Relaxed surfaces of Ba2Sc2O5 (Ima2)

Miller indices refer to the conventional cell with roughly a = 16.6 Å, b = 6.0 Å, c = 5.9 Å. A slab's termination, or an adsorbate's site, needn't be the most stable one. Unless it was free, the lattice is the bulk crystal's, which may come from another functional.

A (110) slab (16 Ba, 40 O and 16 Sc atoms), relaxed in r2SCAN with the first 26 atoms held:
72
Lattice="9.1934 0 0 -3.8318 11.235 0 0 0 27.1674" pbc="T T F"
Sc 5.425 2.039 11.778
O 7.369 2.445 11.802
Sc 3.509 7.656 11.778
O 5.454 8.062 11.802
O 1.133 1.969 12.137
O 0.163 4.773 12.102
O -0.783 7.586 12.137
O -1.753 10.391 12.102
Ba 2.641 4.057 13.041
Ba 0.725 9.675 13.041
O 4.105 1.331 13.084
O 2.189 6.949 13.084
Sc 1.999 0.684 13.584
Sc 0.083 6.302 13.584
Ba -0.57 2.962 14.126
O 7.214 5.527 14.083
Ba -2.486 8.58 14.126
O 5.298 11.145 14.083
O 1.9 2.23 15.031
O -0.016 7.848 15.031
O 0.954 5.043 15.065
O -0.962 10.661 15.065
O 3.95 4.414 15.366
Sc 5.737 5.281 15.389
O 2.034 10.031 15.366
Sc 3.821 10.898 15.389
O 4.812 4.743 8.248
O 3.271 10.16 8.271
Sc 4.981 11.042 8.318
Ba 5.112 7.361 8.426
Ba 6.558 2.902 8.57
O -0.317 1.43 9.292
O -2.984 9.996 9.301
O -2.007 7.2 9.516
O -1.061 4.339 9.55
Sc 3.555 4.566 9.7
Sc 1.82 10.21 9.703
O 1.878 3.576 9.801
Ba 0.442 6.438 9.897
O 0.058 9.426 9.857
Ba 2.562 0.898 10.132
O 5.271 0.901 10.123
O 3.285 6.501 10.165
Sc 0.055 3.178 10.718
Sc -1.781 8.775 10.704
O 4.644 3.745 11.18
O 2.74 9.447 11.308
Ba 6.699 5.467 11.48
Ba 4.79 11.053 11.606
Ba 2.654 7.213 15.559
Ba 4.547 1.566 15.689
O 5.266 7.164 15.883
O 7.21 1.498 15.959
Sc 2.027 3.799 16.452
Sc 0.038 9.445 16.459
O 6.582 4.495 17.02
Ba -0.459 6.126 17.041
O 4.666 10.103 17.033
Ba 1.607 0.573 17.261
O 0.234 3.256 17.333
O -1.737 8.66 17.338
Sc 7.553 2.788 17.459
Sc 5.537 8.358 17.472
O 3.145 2.648 17.642
O 0.238 11.022 17.634
O 2.265 5.492 17.86
O 1.387 8.266 17.877
Ba 2.396 10.845 18.577
Ba 4.637 4.012 18.793
O 6.478 2.132 18.926
Sc 2.509 7.076 18.85
O 4.372 7.535 18.918

A (010) slab (16 Ba, 40 O and 16 Sc atoms), relaxed in r2SCAN:
72
Lattice="5.9352 0 0 0 16.3119 0 0 0 27.8903" pbc="T T F"
O 1.215 8.185 8.297
O 1.215 16.283 8.297
O 0.83 12.234 8.612
Sc 2.67 12.234 8.817
O 3.149 2.172 9.172
O 3.149 5.984 9.172
Ba 5.866 1.801 9.32
Ba 5.866 6.355 9.32
Sc 2.741 0.1 9.468
Sc 2.741 8.056 9.468
Ba 5.896 10.027 9.465
O 3.113 10.438 9.536
O 3.113 14.03 9.536
Ba 5.896 14.441 9.465
Sc 2.846 4.078 9.726
O 0.944 4.078 10.288
O 4.504 0.096 10.864
O 4.504 8.06 10.864
O 1.535 0.17 11.036
O 1.535 7.986 11.036
O 3.902 4.078 11.411
Sc 5.794 4.078 11.968
O 0.122 10.397 12.129
O 0.122 14.071 12.129
Ba 2.99 9.947 12.304
Ba 2.99 14.521 12.304
Sc 0.005 8.179 12.439
Sc 0.005 16.289 12.439
Ba 3.001 1.811 12.529
Ba 3.001 6.345 12.529
O 0.073 2.254 12.712
O 0.073 5.902 12.712
Sc 5.806 12.234 12.841
O 3.903 12.234 13.376
O 4.436 8.296 13.891
O 4.436 16.172 13.891
O 1.469 8.296 14
O 1.469 16.172 14
O 0.935 12.234 14.514
Sc 2.839 12.234 15.049
O 3.04 2.254 15.179
O 3.04 5.902 15.179
Ba 0.033 1.811 15.362
Ba 0.033 6.345 15.362
Sc 2.973 8.179 15.451
Sc 2.973 16.289 15.451
Ba 0.022 9.947 15.586
Ba 0.022 14.521 15.586
O 3.09 10.397 15.762
O 3.09 14.071 15.762
Sc 2.827 4.078 15.922
O 0.934 4.078 16.479
O 4.503 0.17 16.855
O 4.503 7.986 16.855
O 1.536 0.096 17.026
O 1.536 8.06 17.026
O 3.912 4.078 17.602
Sc 5.814 4.078 18.165
Sc 5.709 0.1 18.423
Sc 5.709 8.056 18.423
Ba 2.928 10.027 18.426
O 0.146 10.438 18.355
O 0.146 14.03 18.355
Ba 2.928 14.441 18.426
Ba 2.898 1.801 18.57
Ba 2.898 6.355 18.57
O 0.182 2.172 18.719
O 0.182 5.984 18.719
Sc 5.638 12.234 19.073
O 3.798 12.234 19.279
O 4.182 8.185 19.593
O 4.182 16.283 19.593

A (110) slab (8 Ba, 20 O and 8 Sc atoms), relaxed in r2SCAN with the first 15 atoms held:
36
Lattice="5.9352 0 0 2.9676 8.7013 0 0 0 26.6677" pbc="T T F"
O 3.858 5.603 11.269
Ba 2.947 8.119 11.439
Sc 5.757 5.792 11.778
O 6 7.764 11.802
O 1.47 1.695 12.102
O 4.438 1.708 12.137
Ba 2.947 3.809 13.041
O 6 4.315 13.084
Sc 5.933 2.113 13.584
Ba 2.947 0.417 14.126
O 3.033 8.612 14.083
O 4.438 2.518 15.031
O 1.47 2.531 15.065
O 3.033 5.163 15.366
Sc 2.789 7.135 15.389
Sc 2.973 8.547 8.193
O 3.134 6.601 8.411
Ba 5.891 7.099 8.597
O 1.443 0.444 9.3
O 4.458 0.361 9.279
Sc 2.808 4.996 9.713
O 3.051 3.083 9.873
O 6.805 5.265 10.099
Ba 5.901 2.758 10.206
Sc 2.964 1.173 10.823
O 6.756 7.283 15.682
Ba 5.911 4.792 15.9
Sc 2.962 3.063 16.479
O 3.807 7.628 17.03
O 3.097 1.143 17.217
Ba 5.9 1.634 17.427
Sc 5.805 7.925 17.389
O 1.512 3.739 17.712
O 4.381 3.794 17.726
Ba 2.821 5.621 18.765
O 6.613 6.894 18.75

A (211) slab (12 Ba, 30 O and 12 Sc atoms), relaxed in r2SCAN with the first 18 atoms held:
54
Lattice="8.485 0 0 -0.0908 9.193 0 0 0 26.2381" pbc="T T F"
O 8.226 2.061 11.663
Ba 2.031 6.669 11.772
O 2.135 3.995 11.931
Ba 6.391 6.616 11.874
O 4.411 1.868 12.034
Sc 4.074 3.809 12.289
O 4.22 8.103 12.602
O -0.023 8.323 12.716
Sc 0.418 3.544 12.798
Ba 6.365 0.633 13.413
O 8.226 5.325 13.361
Ba 2.24 0.58 13.515
O 4.411 5.132 13.732
O 0.862 2.654 14.51
O 2.118 7.136 14.46
Sc 0.002 7.237 14.536
Sc 4.244 7.237 14.536
O 6.36 7.357 14.575
O 6.302 5.834 8.301
Ba 6.318 8.549 8.321
Ba 2.095 8.57 8.359
O 2.178 5.543 8.531
O 0.057 1.044 8.88
Sc 8.42 5.724 8.899
O 4.247 1.068 8.95
Sc 4.296 5.708 8.974
Ba 1.943 2.819 9.649
O 4.162 7.493 9.624
O 0.012 7.487 9.697
Ba 6.462 2.694 9.802
O 8.271 4.521 10.301
O 4.658 4.611 10.581
O 6.402 0 10.743
O 2.151 0.149 10.815
Sc 0.03 0.173 10.799
Sc 4.282 0.152 10.792
O 4.083 0.095 15.315
Ba 6.387 4.626 15.484
Ba 2.204 4.66 15.531
O 6.5 1.898 15.775
O 0.247 9.06 15.894
Sc 8.432 1.813 16.072
O 0.041 6.142 16.407
O 4.316 6.391 16.514
Sc 4.711 1.505 16.637
O 4.178 3.481 16.912
O 0.303 3.31 17.314
Ba 6.429 7.887 17.274
Ba 2.377 8.048 17.265
Sc 4.288 5.084 18.016
O 4.653 0.263 18.057
Sc 0.116 5.062 18.051
O 6.413 5.386 18.278
O 2.219 5.523 18.319

A (310) slab (24 Ba, 60 O and 24 Sc atoms), relaxed in r2SCAN with the first 42 atoms held:
108
Lattice="11.8705 0 0 2.9676 12.2167 0 0 0 27.9197" pbc="T T F"
Ba 2.947 1.249 11.771
Ba 8.883 1.249 11.771
O 4.438 11.157 11.923
O 7.405 11.185 11.948
O 10.373 11.157 11.923
O 13.341 11.185 11.948
Sc 2.789 5.285 12.302
Sc 8.724 5.285 12.302
Ba 2.947 8.833 12.396
Ba 8.883 8.833 12.396
O 6.826 5.69 12.665
O 12.761 5.69 12.665
O 6 8.688 12.882
O 11.936 8.688 12.882
Sc 5.933 0 13.041
Sc 11.868 0 13.041
O 3.033 3.529 13.199
O 8.968 3.529 13.199
O 3.858 6.527 13.416
O 9.793 6.527 13.416
Ba 5.915 3.384 13.685
Ba 11.85 3.384 13.685
Sc 5.757 6.932 13.779
Sc 11.692 6.932 13.779
O 4.438 1.032 14.133
O 10.373 1.032 14.133
O 1.47 1.059 14.158
O 7.405 1.059 14.158
Ba 5.915 10.968 14.31
Ba 11.85 10.968 14.31
O 3.033 10.5 14.507
O 8.968 10.5 14.507
Sc 2.965 2.257 15.065
Sc 8.9 2.257 15.065
O 6 6.231 15.622
O 11.936 6.231 15.622
Ba 2.947 5.763 15.819
Ba 8.883 5.763 15.819
O 1.47 3.455 15.972
O 4.438 3.483 15.996
O 7.405 3.455 15.972
O 10.373 3.483 15.996
O 2.758 6.801 7.674
O 8.693 6.801 7.674
Ba 2.672 4.495 8.209
Ba 8.607 4.495 8.209
Sc 2.801 0.673 8.275
Sc 8.736 0.673 8.275
O 0.957 1.171 8.378
O 6.892 1.171 8.378
O 3.867 2.126 8.97
O 9.802 2.126 8.97
O 6.345 4.204 9.315
O 12.281 4.204 9.315
Sc 2.954 7.715 9.304
Sc 8.889 7.715 9.304
O 6.01 11.431 9.395
O 11.945 11.431 9.395
Sc 5.784 2.381 9.571
Sc 11.72 2.381 9.571
Ba 2.967 11.203 9.765
Ba 8.902 11.203 9.765
O 7.404 8.745 10.127
O 13.339 8.745 10.127
O 4.434 8.835 10.062
O 10.369 8.835 10.062
Ba 5.906 6.505 10.297
Ba 11.842 6.505 10.297
O 3.122 5.985 10.424
O 9.057 5.985 10.424
Sc 5.937 9.971 11.025
Sc 11.872 9.971 11.025
O 5.934 1.528 11.356
O 11.869 1.528 11.356
Sc 2.776 9.848 16.411
Sc 8.712 9.848 16.411
Ba 5.9 1.173 16.575
Ba 11.835 1.173 16.575
O 6.772 10.125 16.73
O 12.708 10.125 16.73
O 2.955 0.996 16.8
O 8.891 0.996 16.8
O 3.149 8.019 17.064
O 9.085 8.019 17.064
Sc 5.91 4.42 17.253
Sc 11.846 4.42 17.253
O 3.776 10.991 17.688
O 9.711 10.991 17.688
Ba 5.945 7.78 17.79
Ba 11.88 7.78 17.79
Sc 5.738 11.515 17.805
Sc 11.674 11.515 17.805
O 1.51 5.635 18.135
O 7.445 5.635 18.135
O 4.425 5.614 18.26
O 10.36 5.614 18.26
O 6.102 2.872 18.411
O 12.037 2.872 18.411
Ba 2.866 3.122 18.436
Ba 8.802 3.122 18.436
Sc 2.903 6.825 18.772
Sc 8.838 6.825 18.772
O 6.402 11.541 19.567
O 12.337 11.541 19.567
O 2.225 8.248 19.876
O 8.161 8.248 19.876
Ba 2.626 10.589 20.106
Ba 8.562 10.589 20.106
